Relaxed surfaces of Rh3Ga3Ge4 (Im-3m)

Miller indices refer to the conventional cell with roughly a = 8.7 Å. A slab's termination, or an adsorbate's site, needn't be the most stable one. Unless it was free, the lattice is the bulk crystal's, which may come from another functional.

A (111) slab with C added as an adsorbate (1 C, 18 Ga, 24 Ge and 18 Rh atoms), relaxed in RPBE with the first 33 atoms held:
61
Lattice="12.4887 0 0 6.2444 10.8155 0 0 0 21.886" pbc="T T F"
Ge 0 0 6.121
Rh 2.172 1.254 6.823
Rh 10.317 1.254 6.823
Ge 12.489 4.96 6.845
Rh 6.244 8.308 6.823
Ge 10.54 8.335 6.845
Ge 14.437 8.335 6.845
Ga 4.589 0.782 7.158
Ga 7.899 0.782 7.158
Ga 2.972 3.583 7.158
Ga 9.516 3.583 7.158
Ga 4.627 6.45 7.158
Ga 7.861 6.45 7.158
Ge 12.489 2.408 7.516
Ge 8.329 9.612 7.516
Ge 16.648 9.612 7.516
Rh 10.364 5.983 7.64
Rh 14.614 5.983 7.64
Rh 12.489 9.664 7.64
Ge 12.489 7.21 8.431
Ge 6.244 3.605 8.483
Ge 2.042 1.179 9.283
Rh 6.244 1.163 9.259
Ge 10.446 1.179 9.283
Rh 4.129 4.826 9.259
Rh 8.359 4.826 9.259
Ge 6.244 8.457 9.283
Ga 10.936 4.522 9.693
Ga 14.041 4.522 9.693
Ga 9.384 7.21 9.693
Ga 15.593 7.21 9.693
Ga 10.936 9.899 9.693
Ga 14.041 9.899 9.693
Ge 4.181 2.415 10.12
Ge 8.281 2.424 10.052
Rh 12.474 2.444 10.128
Ge 6.24 5.96 10.053
Rh 8.354 9.58 10.127
Rh 16.618 9.595 10.149
Ge 12.497 7.215 10.942
Ge 18.726 10.811 10.892
Rh 12.5 4.777 11.761
Ge 8.624 4.982 11.798
Rh 10.387 8.436 11.761
Rh 14.621 8.44 11.766
Ge 6.169 1.22 11.883
Ge 4.148 4.727 11.888
Ga 9.105 0.092 12.185
Ga 10.81 2.841 12.159
Ga 14.057 2.794 12.234
Ga 4.635 7.843 12.182
Ga 7.867 7.944 12.163
Ga 9.447 10.776 12.231
Rh 8.348 2.527 12.526
Rh 6.364 5.972 12.527
Ge 14.461 6.092 12.53
Ge 12.506 9.474 12.532
Rh 3.935 2.27 12.598
Ge 10.714 6.186 12.759
C 7.118 4.115 12.885
Ge 5.707 3.259 13.95

A (111) slab with C added as an adsorbate (1 C, 18 Ga, 24 Ge and 18 Rh atoms), relaxed in RPBE with the first 33 atoms held:
61
Lattice="12.4887 0 0 6.2444 10.8155 0 0 0 21.886" pbc="T T F"
Ge 0 0 6.121
Rh 2.172 1.254 6.823
Rh 10.317 1.254 6.823
Ge 12.489 4.96 6.845
Rh 6.244 8.308 6.823
Ge 10.54 8.335 6.845
Ge 14.437 8.335 6.845
Ga 4.589 0.782 7.158
Ga 7.899 0.782 7.158
Ga 2.972 3.583 7.158
Ga 9.516 3.583 7.158
Ga 4.627 6.45 7.158
Ga 7.861 6.45 7.158
Ge 12.489 2.408 7.516
Ge 8.329 9.612 7.516
Ge 16.648 9.612 7.516
Rh 10.364 5.983 7.64
Rh 14.614 5.983 7.64
Rh 12.489 9.664 7.64
Ge 12.489 7.21 8.431
Ge 6.244 3.605 8.483
Ge 2.042 1.179 9.283
Rh 6.244 1.163 9.259
Ge 10.446 1.179 9.283
Rh 4.129 4.826 9.259
Rh 8.359 4.826 9.259
Ge 6.244 8.457 9.283
Ga 10.936 4.522 9.693
Ga 14.041 4.522 9.693
Ga 9.384 7.21 9.693
Ga 15.593 7.21 9.693
Ga 10.936 9.899 9.693
Ga 14.041 9.899 9.693
Ge 4.209 2.411 10.113
Ge 8.281 2.429 10.118
Rh 12.502 2.43 10.144
Ge 6.261 5.965 10.113
Rh 8.412 9.564 10.067
Rh 16.635 9.589 10.144
Ge 12.485 7.213 10.962
Ge 12.432 0.033 11.056
Rh 12.472 4.776 11.749
Rh 10.368 8.435 11.733
Rh 14.589 8.442 11.749
Ge 6.251 1.216 11.865
Ge 4.174 4.8 11.861
Ge 8.317 4.794 11.865
C 7.62 10.021 12.11
Ga 9.259 0.016 12.224
Ga 10.86 2.789 12.224
Ga 1.674 2.869 12.23
Ga 4.597 7.931 12.23
Ga 3.145 0.076 12.425
Ga 7.75 8.054 12.425
Ge 10.494 6.094 12.519
Ge 14.439 6.084 12.535
Ge 12.458 9.496 12.519
Rh 8.439 2.338 12.582
Rh 4.102 2.371 12.571
Rh 6.242 6.078 12.571
Ge 6.277 3.586 13.305

A (111) slab with C added as an adsorbate (1 C, 18 Ga, 24 Ge and 18 Rh atoms), relaxed in RPBE with the first 33 atoms held:
61
Lattice="12.4887 0 0 6.2444 10.8155 0 0 0 21.886" pbc="T T F"
Ge 0 0 6.121
Rh 2.172 1.254 6.823
Rh 10.317 1.254 6.823
Ge 12.489 4.96 6.845
Rh 6.244 8.308 6.823
Ge 10.54 8.335 6.845
Ge 14.437 8.335 6.845
Ga 4.589 0.782 7.158
Ga 7.899 0.782 7.158
Ga 2.972 3.583 7.158
Ga 9.516 3.583 7.158
Ga 4.627 6.45 7.158
Ga 7.861 6.45 7.158
Ge 12.489 2.408 7.516
Ge 8.329 9.612 7.516
Ge 16.648 9.612 7.516
Rh 10.364 5.983 7.64
Rh 14.614 5.983 7.64
Rh 12.489 9.664 7.64
Ge 12.489 7.21 8.431
Ge 6.244 3.605 8.483
Ge 2.042 1.179 9.283
Rh 6.244 1.163 9.259
Ge 10.446 1.179 9.283
Rh 4.129 4.826 9.259
Rh 8.359 4.826 9.259
Ge 6.244 8.457 9.283
Ga 10.936 4.522 9.693
Ga 14.041 4.522 9.693
Ga 9.384 7.21 9.693
Ga 15.593 7.21 9.693
Ga 10.936 9.899 9.693
Ga 14.041 9.899 9.693
Ge 4.215 2.434 10.11
Ge 8.286 2.418 10.142
Rh 12.478 2.448 10.128
Ge 6.237 5.967 10.142
Rh 8.359 9.582 10.128
Rh 16.616 9.593 10.216
Ge 0.037 0.021 10.912
Ge 12.449 7.187 10.924
Rh 14.612 8.436 11.72
Ge 8.385 4.841 11.825
Rh 12.503 4.761 11.751
Rh 10.375 8.447 11.751
Ge 6.261 1.197 11.877
Ge 4.167 4.824 11.877
Ga 3.253 0.008 12.223
Ga 1.634 2.813 12.223
Ga 10.809 2.926 12.236
Ga 7.938 7.898 12.236
C 16.317 9.421 12.282
Ge 14.416 6.105 12.524
Ge 12.495 9.432 12.524
Rh 4.043 2.334 12.573
Rh 8.371 2.448 12.628
Rh 6.306 6.026 12.628
Ge 10.576 6.106 12.613
Ga 9.345 0.291 12.905
Ga 4.925 7.947 12.905
Ge 6.188 3.573 13.295

A (111) slab (18 Ga, 24 Ge and 18 Rh atoms), relaxed in RPBE with the first 33 atoms held:
60
Lattice="12.4887 0 0 6.2444 10.8155 0 0 0 21.886" pbc="T T F"
Ge 0 0 6.121
Rh 2.172 1.254 6.823
Rh 10.317 1.254 6.823
Ge 12.489 4.96 6.845
Rh 6.244 8.308 6.823
Ge 10.54 8.335 6.845
Ge 14.437 8.335 6.845
Ga 4.589 0.782 7.158
Ga 7.899 0.782 7.158
Ga 2.972 3.583 7.158
Ga 9.516 3.583 7.158
Ga 4.627 6.45 7.158
Ga 7.861 6.45 7.158
Ge 12.489 2.408 7.516
Ge 8.329 9.612 7.516
Ge 16.648 9.612 7.516
Rh 10.364 5.983 7.64
Rh 14.614 5.983 7.64
Rh 12.489 9.664 7.64
Ge 12.489 7.21 8.431
Ge 6.244 3.605 8.483
Ge 2.042 1.179 9.283
Rh 6.244 1.163 9.259
Ge 10.446 1.179 9.283
Rh 4.129 4.826 9.259
Rh 8.359 4.826 9.259
Ge 6.244 8.457 9.283
Ga 10.936 4.522 9.693
Ga 14.041 4.522 9.693
Ga 9.384 7.21 9.693
Ga 15.593 7.21 9.693
Ga 10.936 9.899 9.693
Ga 14.041 9.899 9.693
Ge 4.201 2.426 10.103
Ge 8.288 2.425 10.103
Rh 12.489 2.443 10.125
Ge 6.244 5.966 10.103
Rh 8.36 9.594 10.125
Rh 16.62 9.595 10.125
Ge 0.002 0.001 10.906
Ge 12.488 7.21 10.954
Rh 12.489 4.756 11.746
Rh 10.363 8.438 11.746
Rh 14.615 8.438 11.743
Ge 6.244 1.198 11.867
Ge 4.159 4.808 11.867
Ge 8.328 4.809 11.87
Ga 3.275 0.018 12.235
Ga 9.213 0.019 12.23
Ga 1.653 2.827 12.235
Ga 10.834 2.828 12.234
Ga 4.623 7.969 12.23
Ga 7.866 7.969 12.234
Ge 10.539 6.085 12.542
Ge 14.439 6.086 12.537
Ge 12.49 9.461 12.537
Rh 4.071 2.35 12.563
Rh 8.417 2.351 12.562
Rh 6.244 6.114 12.562
Ge 6.243 3.604 13.265

A (111) slab with CH3 added as an adsorbate (1 C, 18 Ga, 24 Ge, 3 H and 18 Rh atoms), relaxed in RPBE with the first 33 atoms held:
64
Lattice="12.4887 0 0 6.2444 10.8155 0 0 0 21.886" pbc="T T F"
Ge 0 0 6.121
Rh 2.172 1.254 6.823
Rh 10.317 1.254 6.823
Ge 12.489 4.96 6.845
Rh 6.244 8.308 6.823
Ge 10.54 8.335 6.845
Ge 14.437 8.335 6.845
Ga 4.589 0.782 7.158
Ga 7.899 0.782 7.158
Ga 2.972 3.583 7.158
Ga 9.516 3.583 7.158
Ga 4.627 6.45 7.158
Ga 7.861 6.45 7.158
Ge 12.489 2.408 7.516
Ge 8.329 9.612 7.516
Ge 16.648 9.612 7.516
Rh 10.364 5.983 7.64
Rh 14.614 5.983 7.64
Rh 12.489 9.664 7.64
Ge 12.489 7.21 8.431
Ge 6.244 3.605 8.483
Ge 2.042 1.179 9.283
Rh 6.244 1.163 9.259
Ge 10.446 1.179 9.283
Rh 4.129 4.826 9.259
Rh 8.359 4.826 9.259
Ge 6.244 8.457 9.283
Ga 10.936 4.522 9.693
Ga 14.041 4.522 9.693
Ga 9.384 7.21 9.693
Ga 15.593 7.21 9.693
Ga 10.936 9.899 9.693
Ga 14.041 9.899 9.693
Ge 4.201 2.426 10.097
Ge 8.284 2.435 10.111
Rh 12.493 2.442 10.122
Ge 6.251 5.957 10.111
Rh 8.361 9.599 10.122
Rh 16.609 9.589 10.122
Ge 18.728 10.813 10.903
Ge 12.46 7.194 10.981
Rh 12.462 4.761 11.732
Rh 10.354 8.412 11.732
Rh 14.604 8.432 11.745
Ge 6.237 1.18 11.866
Ge 4.14 4.811 11.866
Ge 8.399 4.849 11.879
Ga 3.293 0.011 12.229
Ga 9.205 0.014 12.243
Ga 1.656 2.846 12.229
Ga 10.826 2.846 12.225
Ga 4.614 7.965 12.243
Ga 7.877 7.953 12.225
Rh 8.414 2.349 12.567
Rh 4.078 2.355 12.554
Rh 6.242 6.113 12.567
Ge 14.4 6.086 12.563
Ge 12.47 9.428 12.563
Ge 10.543 6.087 12.785
Ge 6.258 3.613 13.224
C 10.486 6.057 14.805
H 10.488 5.019 15.163
H 9.589 6.579 15.161
H 11.383 6.574 15.17

A (111) slab with CH3 added as an adsorbate (1 C, 18 Ga, 24 Ge, 3 H and 18 Rh atoms), relaxed in RPBE with the first 33 atoms held:
64
Lattice="12.4887 0 0 6.2444 10.8155 0 0 0 21.886" pbc="T T F"
Ge 0 0 6.121
Rh 2.172 1.254 6.823
Rh 10.317 1.254 6.823
Ge 12.489 4.96 6.845
Rh 6.244 8.308 6.823
Ge 10.54 8.335 6.845
Ge 14.437 8.335 6.845
Ga 4.589 0.782 7.158
Ga 7.899 0.782 7.158
Ga 2.972 3.583 7.158
Ga 9.516 3.583 7.158
Ga 4.627 6.45 7.158
Ga 7.861 6.45 7.158
Ge 12.489 2.408 7.516
Ge 8.329 9.612 7.516
Ge 16.648 9.612 7.516
Rh 10.364 5.983 7.64
Rh 14.614 5.983 7.64
Rh 12.489 9.664 7.64
Ge 12.489 7.21 8.431
Ge 6.244 3.605 8.483
Ge 2.042 1.179 9.283
Rh 6.244 1.163 9.259
Ge 10.446 1.179 9.283
Rh 4.129 4.826 9.259
Rh 8.359 4.826 9.259
Ge 6.244 8.457 9.283
Ga 10.936 4.522 9.693
Ga 14.041 4.522 9.693
Ga 9.384 7.21 9.693
Ga 15.593 7.21 9.693
Ga 10.936 9.899 9.693
Ga 14.041 9.899 9.693
Ge 4.203 2.429 10.092
Ge 8.289 2.421 10.086
Rh 12.489 2.445 10.127
Rh 8.353 9.599 10.135
Rh 16.621 9.593 10.13
Ge 6.238 5.977 10.161
Ge 12.484 0.009 10.909
Ge 12.497 7.215 10.952
Rh 12.498 4.767 11.745
Rh 14.615 8.437 11.748
Ge 4.223 4.849 11.849
Rh 10.356 8.432 11.754
Ge 6.253 1.196 11.86
Ge 8.317 4.802 11.881
Ga 3.305 0.034 12.235
Ga 9.218 0.023 12.208
Ga 1.665 2.822 12.209
Ga 10.834 2.847 12.245
Ga 4.634 7.978 12.236
Ga 7.872 7.957 12.183
Rh 8.418 2.344 12.547
Ge 10.533 6.083 12.519
Ge 14.463 6.084 12.544
Ge 12.483 9.458 12.548
Rh 4.1 2.375 12.55
Rh 6.279 6.178 12.767
Ge 6.268 3.587 13.291
C 7.011 6.675 14.759
H 7.884 6.065 15.023
H 7.229 7.729 14.97
H 6.142 6.374 15.364
